Relaxed structures from a DFT study of the gas-phase oxidative addition Ni(PF3)3 + NH3 → NiH(NH2)(PF3)3

They can include metastable forms and fragments. Learned potentials proposed many of the starting structures.

A free molecule (9 F, 3 H, 1 N, 1 Ni and 3 P atoms, triplet), relaxed in ωB97X-D3(BJ):
17
pbc="F F F"
Ni -0.221 -0.05 0.06
F 2.302 -1.192 1.872
P 0.813 -1.482 1.503
F 0.333 -2.041 2.895
F 1 -2.854 0.787
F 1.228 2.78 -0.479
P 0.698 1.861 0.662
F 1.986 1.781 1.535
F -0.076 2.938 1.486
F 0.467 1.196 -2.927
P -0.591 0.348 -2.155
F -0.439 -0.998 -2.927
F -1.884 0.862 -2.893
H 1.18 -0.389 -0.647
N -1.911 -0.741 0.363
H -2.175 -1.357 1.124
H -2.708 -0.662 -0.257

The reactants' complex (9 F, 3 H, 1 N, 1 Ni and 3 P atoms, singlet), relaxed in ωB97X-D3(BJ):
17
pbc="F F F"
Ni 0.012 -0.006 -0.004
F -1.863 -2.322 -0.995
P -0.358 -1.86 -0.839
F 0.182 -3.17 -0.163
F 0.103 -2.198 -2.301
F 2.364 0.482 2.071
P 0.958 -0.171 1.826
F 1.292 -1.576 2.443
F 0.233 0.434 3.095
F 0.352 2.532 -1.822
P 1.06 1.218 -1.298
F 2.414 1.885 -0.864
F 1.55 0.689 -2.692
N -1.829 0.895 0.34
H -1.946 1.727 -0.23
H -2.595 0.267 0.123
H -1.929 1.174 1.31
